Trigonal AgCo4MnTe2Se6 from first principles

This crystal was modelled from AgCr4MnSe8 (F-43m; itself a constructed crystal) by replacing Cr by Co, then replacing 25% of the Se by Te in an ordered pattern.

How was it computed?
Structure relaxed by r2SCAN in the program VASP. Relaxed separately: PBEsol (VASP) and the machine-learned potential MACE-MPA-0.

Computing times, on virtual CPUs of a shared Intel Xeon server
Method | k-points | One run
r2SCAN (VASP) | 6×6×6 | not given
PBEsol (VASP) | 6×6×6 | not given
HSE06 (VASP) | 3×3×3 | not given
MACE-MPA-0 | n/a | under 1 s on 1 CPU
PBEsol+DMFT (w2dynamics) | 6×6×6 | 18 min on 16 CPUs
One run is the wall time to compute the 14-atom cell from scratch, at fixed geometry with those k-points, plus any analysis of its bands, orbitals and charges, which differs between methods. DMFT's k-points and times are for primitive cells, which can have fewer atoms, and one run covers its bands and all the iterations of its loop.

r2SCAN tends to overstate a metal's moments. The formation energy's elemental references include antiferromagnetic fcc Mn. The spins were started parallel, and another order may lie lower.

Where are the atoms?
The crystal is trigonal (R3m). Its primitive cell in extended XYZ format, in Å:
14
Lattice="-3.7099 -3.7099 5.2466 0 -7.2531 0.1179 3.7099 -3.7099 5.2466" pbc="T T T"
Co 0 -9.15 4.023
Co 1.874 -7.358 6.615
Co 0 -5.485 3.965
Co -1.874 -7.358 6.615
Mn 0 -10.69 8.181
Te 0 -5.596 6.536
Te 0 -5.364 1.454
Se -1.603 -7.292 4.203
Se 0 -8.895 6.471
Se 1.603 -7.292 4.203
Se 1.547 -3.707 3.72
Se 0 -2.16 1.531
Se -1.547 -3.707 3.72
Ag 0 -7.735 10.27

What does the calculation predict?
Method | Formation energy (eV/atom) | Spin moment per atom (μB) | Volume per atom (Å³) | Bulk modulus (GPa)
r2SCAN | −0.340 | 0.29 | 19.94 | n/a
PBEsol | −0.269 | 0.28 | 18.97 | n/a
MACE-MPA-0 | −0.283 | n/a | 20.01 | 80

It has no band gap in r2SCAN, and the states at the Fermi level are mainly Co d and Se p. Dynamical mean-field theory (PBEsol+DMFT in w2dynamics; U = 7.3 eV and J = 0.88 eV on Co d; U = 6 eV and J = 0.76 eV on Mn d; a static U of 3 eV on Se p and 2 eV on Te p) describes the paramagnet at 600 K. Such results depend on U and J, and some true Mott insulators stay metals. The paramagnet is a metal whose carriers scatter off the localised d electrons of Mn, so no mass enhancement is given. It has unscreened d moments of up to 4.0 μB.

What is known of its stability?
At 0 K, MACE-MPA-0 finds no imaginary vibration at the zone centre. Its r2SCAN energy of mixing from AgCo4MnSe8 and AgCo4MnTe8 in the F-43m structure is +13 meV/atom.